Relaxed structures from a DFT study of these cases:
- bis(acetylacetonato)dioxomolybdenum adsorbed on amorphous WO3 with 4.1 OH per nm² (a model of tungsten's native oxide)
- the reaction O-H* + MoO2(acac)2 → O-MoO(OH)(acac)2* (MoO2(acac)2 = bis(acetylacetonato)dioxomolybdenum) on amorphous WO3 with 4.1 OH per nm² (a model of tungsten's native oxide)
- the reaction MoO2(acac)2 → MoO2(acac)* + acac* (MoO2(acac)2 = bis(acetylacetonato)dioxomolybdenum) on amorphous WO3 with 4.1 OH per nm² (a model of tungsten's native oxide)
- the reaction O-H* + MoO2(acac)2 → O-MoO2(acac)* + Hacac (MoO2(acac)2 = bis(acetylacetonato)dioxomolybdenum) on amorphous WO3 with 4.1 OH per nm² (a model of tungsten's native oxide)

They can include metastable forms and reference structures, such as a clean host or a free molecule. Learned potentials proposed many of the starting structures, and made any amorphous part.

A slab (C10H20MoO81W24), relaxed in r2SCAN+rVV10 with the first 41 atoms held:
136
Lattice="13 0 0 -6.5 11.2583 0 0 0 35" pbc="T T F"
O 9.265 6.312 6
O 4.03 7.802 6.834
O 5.083 1.396 6.901
O 6.802 7.093 6.996
W 8.525 6.497 7.505
O 9.619 2.319 7.848
W 5.19 7.299 7.954
O -4.59 11.031 8.09
O 8.461 4.839 8.161
O -3.351 7.589 8.39
W 5.209 1.922 8.495
O -0.436 8.037 8.541
O 4.078 3.421 8.591
O 6.772 2.964 8.651
O 0 2.267 8.779
O 4.562 5.848 8.786
O 1.914 5.646 9.039
W 8.707 3.062 9.056
O 5.324 8.605 9.173
O 6.236 0.538 9.312
O -2.498 9.727 9.434
O 3.776 1.086 9.534
O 7.17 6.813 9.628
W -1.751 8.041 9.59
W 3.143 4.679 9.686
W -3.952 10.958 9.659
O -5.116 9.355 10.006
O -2.032 6.262 10.066
O 8.383 1.628 10.191
O 9.856 3.882 10.182
O 2.038 3.284 10.321
W 0.402 2.379 10.408
O 1.269 0.734 10.642
W 6.707 8.163 10.662
O -0.513 4.042 10.75
W 7.045 0.512 11.014
O 11.819 1.503 11.228
O 2.555 7.682 11.188
O 1.342 10.29 11.179
O 3.686 5.254 11.291
O -0.996 8.367 11.286
O 5.664 9.815 11.326
W -1.93 4.951 11.449
O 5.245 7.289 11.625
O 5.38 0.188 11.752
O -3.485 10.376 11.755
O 9.241 5.726 11.947
O 7.721 7.826 12.18
W 5.077 11.238 12.183
W 3.579 7.04 12.368
O 7.26 1.665 12.525
O -0.998 6.11 12.458
O 3.193 1.654 12.62
O 3.416 11.012 12.721
O 0.557 2.722 12.829
O 10.643 3.733 12.775
W 3.858 0.126 12.946
W -0.712 8.196 13.173
O -2.717 7.738 13.309
O 1.021 8.76 13.332
W 8.812 6.741 13.362
O 2.301 6.093 13.541
O 3.612 8.487 13.534
O 12.57 0.077 13.61
O -1.343 9.724 13.683
O 7.213 5.932 14.048
O 4.603 5.855 14.082
O 5.267 0.958 14.23
W 6.771 1.905 14.322
O 6.099 3.51 14.348
O 8.656 2.828 14.404
O 2.56 3.575 14.402
W 2.42 9.82 14.363
O 7.927 0.036 14.483
W 0.715 3.201 14.497
O 9.679 5.427 14.47
O -3.717 10.804 14.48
W 10.213 3.6 14.686
O -0.781 4.218 14.727
H -0.882 6.318 14.826
O -4.716 8.224 14.833
O 11.021 1.868 14.913
O -0.618 7.256 14.853
W 3.024 5.293 15.095
O 4.022 10.519 15.276
W 6.052 5.53 15.424
O 0.509 1.74 15.496
W 11.928 0.384 15.693
O 1.945 9.008 15.808
W -4.376 9.687 15.771
O 6.861 10.385 15.845
O 1.308 4.629 16.019
O 4.397 4.647 16.132
H 2.312 7.605 16.099
O 7.046 1.845 16.234
O 2.761 6.714 16.223
O 5.977 6.996 16.275
O -2.633 9.088 16.287
O 10.158 3.89 16.509
H 0.705 5.254 16.457
H 7.629 1.16 16.575
H 7.225 3.601 16.614
O 7.112 4.576 16.619
H -2.71 4.821 16.844
O -2.391 6.378 16.942
O 2.511 0.012 17.103
O 11.637 0.689 17.343
Mo -1.689 7.883 17.368
O -4.9 8.791 17.515
O -0.211 9.364 17.521
H 2.16 10.896 17.657
O 0.007 6.726 17.802
H 1.388 2.292 18.098
C 1.97 0.28 18.226
C 0.793 9.425 18.298
H 7.179 0.289 18.417
H 3.097 2.069 18.44
H 2.27 5.362 18.373
C 1.434 10.764 18.468
C 0.968 7.016 18.619
C -5.326 9.257 18.635
C 2.101 1.696 18.678
O -2.25 8.159 18.929
C 1.335 8.309 18.948
H 6.288 7.709 18.984
C -5.216 10.593 18.997
C 1.703 5.841 19.174
H 1.986 10.832 19.404
C 7.076 8.231 19.532
H 0.985 5.112 19.554
H 2.17 8.455 19.617
H 1.882 1.817 19.737
H 7.843 7.49 19.768
H -5.627 10.903 19.946
H 2.392 6.136 19.962
H 6.686 8.664 20.45

A slab (C10H20MoO81W24), relaxed in r2SCAN+rVV10 with the first 41 atoms held:
136
Lattice="13 0 0 -6.5 11.2583 0 0 0 35" pbc="T T F"
O 9.265 6.312 6
O 4.03 7.802 6.834
O 5.082 1.396 6.901
O 6.802 7.093 6.996
W 8.525 6.497 7.505
O 9.619 2.319 7.848
W 5.19 7.299 7.954
O -4.59 11.031 8.09
O 8.461 4.839 8.161
O -3.351 7.589 8.39
W 5.209 1.922 8.495
O -0.436 8.037 8.541
O 4.078 3.421 8.591
O 6.772 2.964 8.651
O 0 2.267 8.779
O 4.562 5.848 8.786
O 1.914 5.646 9.039
W 8.707 3.062 9.056
O 5.324 8.605 9.173
O 6.236 0.538 9.312
O -2.498 9.728 9.434
O 3.776 1.086 9.534
O 7.17 6.813 9.628
W -1.751 8.041 9.59
W 3.144 4.679 9.686
W -3.952 10.958 9.659
O -5.116 9.355 10.006
O -2.032 6.262 10.066
O 8.383 1.628 10.191
O 9.856 3.882 10.182
O 2.038 3.284 10.321
W 0.402 2.379 10.408
O 1.269 0.734 10.642
O -0.513 4.042 10.75
W 6.707 8.163 10.662
W 7.045 0.512 11.014
O 11.819 1.503 11.228
O 2.555 7.682 11.188
O 1.342 10.29 11.179
O 3.686 5.254 11.291
O -0.996 8.367 11.286
O 5.663 9.816 11.328
W -1.929 4.952 11.449
O 5.244 7.29 11.625
O 5.38 0.187 11.752
O -3.485 10.376 11.755
O 9.242 5.727 11.945
O 7.722 7.825 12.178
W 5.077 11.239 12.185
W 3.579 7.041 12.369
O 7.259 1.665 12.525
O -0.997 6.11 12.457
O 3.192 1.654 12.619
O 3.415 11.013 12.722
O 0.552 2.723 12.839
O 10.645 3.734 12.778
W 3.858 0.127 12.946
W -0.713 8.197 13.174
O -2.718 7.739 13.306
O 1.021 8.762 13.332
W 8.813 6.74 13.363
O 2.3 6.092 13.541
O 3.612 8.489 13.533
O 12.569 0.079 13.612
O -1.344 9.725 13.684
O 7.212 5.934 14.047
O 4.602 5.855 14.081
O 5.266 0.959 14.23
W 6.769 1.907 14.322
O 6.098 3.511 14.348
O 8.654 2.83 14.403
O 2.557 3.577 14.403
W 2.418 9.821 14.361
O 7.926 0.038 14.482
W 0.712 3.202 14.505
O 9.679 5.429 14.469
O -3.718 10.805 14.48
W 10.213 3.597 14.686
O -0.78 4.224 14.732
H -0.877 6.317 14.826
O -4.714 8.226 14.832
O 11.021 1.871 14.915
O -0.618 7.257 14.852
W 3.022 5.294 15.096
O 4.021 10.523 15.274
W 6.052 5.532 15.423
O 0.506 1.74 15.505
W 11.928 0.383 15.696
O 1.945 9.009 15.807
W -4.375 9.688 15.772
O 6.859 10.384 15.849
O 1.312 4.627 16.029
O 4.397 4.649 16.132
H 2.312 7.608 16.097
O 7.043 1.847 16.233
O 2.76 6.715 16.223
O 5.977 6.999 16.274
O -2.632 9.09 16.285
O 10.155 3.894 16.508
H 0.711 5.253 16.469
H 7.622 1.158 16.575
H 7.223 3.603 16.613
O 7.111 4.578 16.618
H -2.712 4.825 16.842
O -2.39 6.38 16.943
O 2.509 0.012 17.105
O 11.634 0.686 17.346
Mo -1.689 7.885 17.368
O -4.9 8.789 17.514
O -0.21 9.365 17.521
H 2.157 10.898 17.65
O 0.006 6.728 17.805
H 1.404 2.294 18.081
C 1.967 0.277 18.228
C 0.793 9.427 18.299
H 7.181 0.291 18.421
H 2.321 5.407 18.384
H 3.101 2.059 18.468
C 1.436 10.765 18.466
C 0.967 7.018 18.622
C -5.323 9.253 18.636
C 2.096 1.693 18.681
O -2.252 8.162 18.928
H 6.295 7.699 18.984
C 1.334 8.312 18.951
C -5.22 10.589 18.998
C 1.706 5.844 19.174
H 1.994 10.832 19.398
H 0.994 5.085 19.501
C 7.081 8.225 19.532
H 2.168 8.457 19.62
H 1.851 1.818 19.734
H 7.852 7.487 19.768
H -5.632 10.898 19.946
H 2.354 6.133 19.998
H 6.689 8.656 20.45

A slab (C10H20MoO81W24), relaxed in r2SCAN+rVV10 with the first 41 atoms held:
136
Lattice="13 0 0 -6.5 11.2583 0 0 0 35" pbc="T T F"
O 9.265 6.312 6
O 4.03 7.802 6.834
O 5.082 1.396 6.901
O 6.802 7.093 6.996
W 8.525 6.497 7.505
O 9.619 2.319 7.848
W 5.19 7.299 7.954
O -4.59 11.031 8.09
O 8.461 4.839 8.161
O -3.351 7.589 8.39
W 5.209 1.922 8.495
O -0.436 8.037 8.542
O 4.078 3.421 8.591
O 6.772 2.964 8.651
O 0 2.267 8.779
O 4.562 5.848 8.786
O 1.914 5.646 9.039
W 8.707 3.062 9.056
O 5.324 8.605 9.173
O 6.236 0.538 9.312
O -2.498 9.728 9.434
O 3.776 1.086 9.534
O 7.17 6.813 9.628
W -1.751 8.041 9.59
W 3.144 4.679 9.686
W -3.952 10.958 9.659
O -5.116 9.355 10.006
O -2.032 6.262 10.066
O 8.383 1.628 10.191
O 9.856 3.882 10.182
O 2.038 3.284 10.321
W 0.402 2.379 10.408
O 1.269 0.734 10.642
O -0.513 4.042 10.75
W 6.707 8.163 10.662
W 7.045 0.512 11.014
O 11.819 1.503 11.228
O 2.555 7.682 11.188
O 1.342 10.29 11.179
O 3.686 5.254 11.292
O -0.996 8.367 11.286
O 5.676 9.836 11.324
W -1.94 4.91 11.476
O 5.258 7.296 11.637
O 5.37 0.187 11.737
O -3.505 10.407 11.783
O 9.206 5.73 11.987
O 7.712 7.869 12.203
W 5.091 11.237 12.209
W 3.579 7.035 12.363
O 7.24 1.66 12.52
O -1.013 6.114 12.456
O 3.245 1.694 12.663
O 3.441 10.969 12.693
O 10.622 3.746 12.76
W 3.891 0.147 12.95
O 0.639 2.868 12.858
W -0.749 8.136 13.164
W 8.754 6.76 13.357
O -2.733 7.706 13.356
O 0.991 8.654 13.388
O 2.357 6.001 13.474
O 3.571 8.443 13.585
O -1.381 9.688 13.641
O 6.058 11.221 13.694
O 7.211 5.861 14.023
O 4.623 5.836 14.101
O 5.317 0.908 14.239
W 6.802 1.91 14.333
O 8.584 2.892 14.364
O 6.032 3.471 14.391
W 2.343 9.728 14.439
O 1.44 11.251 14.446
W 0.682 3.249 14.548
O -3.697 10.898 14.534
O 9.663 5.503 14.613
O 10.875 1.749 14.763
O 2.569 3.492 14.779
W 10.105 3.711 14.842
O -0.954 4.029 14.805
O -0.643 7.164 14.84
O 8.233 8.173 14.854
H -1.444 6.644 15.017
W 3.052 5.305 15.105
O 3.955 10.437 15.348
O 0.421 1.714 15.41
W 6.076 5.483 15.45
H 0.435 5.822 15.352
O 1.061 5.072 15.497
W 11.758 0.441 15.61
W -4.632 9.773 15.612
O 1.795 9.002 15.896
O 6.716 10.408 16.055
H 3.443 1.621 16.215
O 7.076 1.793 16.243
O 4.429 4.687 16.188
H 2.263 7.522 16.221
O 2.852 6.723 16.254
O 6.068 6.972 16.267
H 7.655 1.114 16.604
H 7.29 3.558 16.632
O 10.063 3.604 16.568
O 7.158 4.531 16.618
O -3.762 9.57 17.064
O 11.54 0.933 17.285
C 3.718 1.647 17.274
H 4.62 2.246 17.372
H -1.462 3.305 17.368
H 3.902 0.615 17.582
O -0.542 3.163 17.703
H 6.308 8.689 17.989
C 2.581 2.204 18.058
O 1.544 1.459 18.17
H 3.547 4.053 18.46
C 2.654 3.472 18.633
Mo -0.361 1.78 18.974
H 7.655 8.114 19.012
C 6.751 8.72 18.982
O 6.166 10.988 19
C 1.657 4.033 19.438
H 1.131 6.073 19.413
C 7.028 10.123 19.402
H 6.023 8.29 19.676
O 0.573 3.466 19.793
H 2.835 5.796 19.818
O 11.286 1.996 19.93
C 1.822 5.426 19.96
C -4.923 10.431 20.255
H -4.204 9.667 20.509
O 0.703 1.3 20.762
C 1.543 0.365 20.973
H 1.541 5.466 21.012
H 3.115 1.451 21.883
C 2.471 0.601 22.123
H -3.413 10.99 22.338
H 1.893 0.877 23.006

A slab (C10H20MoO81W24), relaxed in r2SCAN+rVV10 with the first 41 atoms held:
136
Lattice="13 0 0 -6.5 11.2583 0 0 0 35" pbc="T T F"
O 9.265 6.312 6
O 4.03 7.802 6.834
O 5.083 1.396 6.901
O 6.802 7.093 6.996
W 8.525 6.497 7.505
O 9.619 2.319 7.848
W 5.19 7.299 7.954
O -4.59 11.031 8.09
O 8.461 4.839 8.161
O -3.351 7.589 8.39
W 5.209 1.922 8.495
O -0.436 8.037 8.541
O 4.078 3.421 8.591
O 6.772 2.964 8.651
O 0 2.267 8.779
O 4.562 5.848 8.786
O 1.914 5.646 9.039
W 8.707 3.062 9.056
O 5.324 8.605 9.173
O 6.236 0.538 9.312
O -2.498 9.727 9.434
O 3.776 1.086 9.534
O 7.17 6.813 9.628
W -1.751 8.041 9.59
W 3.143 4.679 9.686
W -3.952 10.958 9.659
O -5.116 9.355 10.006
O -2.032 6.262 10.066
O 8.383 1.628 10.191
O 9.856 3.882 10.182
O 2.038 3.284 10.321
W 0.402 2.379 10.408
O 1.269 0.734 10.642
W 6.707 8.163 10.662
O -0.513 4.042 10.75
W 7.045 0.512 11.014
O 11.819 1.503 11.228
O 2.555 7.682 11.188
O 1.342 10.29 11.179
O 3.686 5.254 11.291
O -0.996 8.367 11.286
O 5.679 9.825 11.342
W -1.938 4.924 11.471
O 5.27 7.279 11.624
O 5.367 0.198 11.736
O -3.503 10.401 11.779
O 9.223 5.738 12
O 7.724 7.885 12.207
W 5.108 11.241 12.224
O -1.008 6.11 12.447
W 3.587 7.04 12.358
O 7.272 1.627 12.533
O 3.229 1.695 12.633
O 3.452 10.985 12.737
O 10.613 3.756 12.79
W 3.882 0.157 12.941
O 0.622 2.838 12.896
W -0.709 8.171 13.164
O 1.006 8.68 13.341
W 8.763 6.798 13.353
O -2.719 7.718 13.365
O 2.371 6.011 13.482
O 3.605 8.459 13.546
O 12.593 0.017 13.673
O -1.366 9.708 13.662
O 4.644 5.866 14.11
O 7.249 5.885 14.052
O 5.294 0.939 14.23
W 6.782 1.922 14.339
O 6.073 3.511 14.293
O 8.619 2.903 14.397
W 2.435 9.792 14.424
O -3.707 10.916 14.523
O 1.42 11.241 14.489
W 0.699 3.257 14.575
O 9.7 5.498 14.603
O 10.904 1.803 14.819
O 2.579 3.495 14.77
W 10.138 3.724 14.792
O -0.931 4.075 14.822
O -0.608 7.168 14.825
O 8.251 8.188 14.869
H -1.408 6.637 14.969
W 3.08 5.313 15.104
O 3.978 10.454 15.338
H 0.466 5.824 15.37
O 0.417 1.784 15.544
O 1.087 5.072 15.525
W 6.096 5.49 15.46
W -4.625 9.796 15.619
W 11.772 0.495 15.717
O 1.872 8.912 15.797
O 6.735 10.445 16.079
O 6.981 1.87 16.216
O 4.45 4.652 16.163
H 2.371 7.558 16.153
O 2.887 6.7 16.283
O 6.081 6.964 16.3
H -0.533 10.111 16.373
O 10.071 3.681 16.597
O 7.137 4.5 16.625
H 7.179 3.511 16.65
H 7.128 1.129 16.859
O -3.724 9.626 17.057
H -0.401 8.537 17.19
O 11.427 0.861 17.337
C -0.448 9.611 17.342
H 9.701 3.113 17.367
H 4.619 2.934 17.825
H -1.357 9.862 17.897
O 7.344 0.156 18.134
C 0.721 10.145 18.091
O 9.113 2.287 18.436
H 1.571 8.235 18.545
C 1.653 9.299 18.713
C 4.467 2.974 18.908
H 4.812 9.232 19.048
H 3.427 2.747 19.132
H 4.712 3.992 19.213
C 2.798 9.772 19.332
H 3.746 7.847 19.351
C 5.4 2.009 19.548
O 6.646 2.366 19.497
C 3.953 8.878 19.624
Mo 8.369 1.385 19.701
O 2.984 11.007 19.677
H 3.894 0.636 20.13
C 4.956 0.838 20.129
H 4.223 8.95 20.679
O 7.069 0.082 20.827
C -0.687 11.203 20.798
H -1.898 9.448 20.853
O 8.962 2.053 21.127
C -1.269 10.034 21.528
H -0.477 9.41 21.932
H -1.912 10.381 22.339
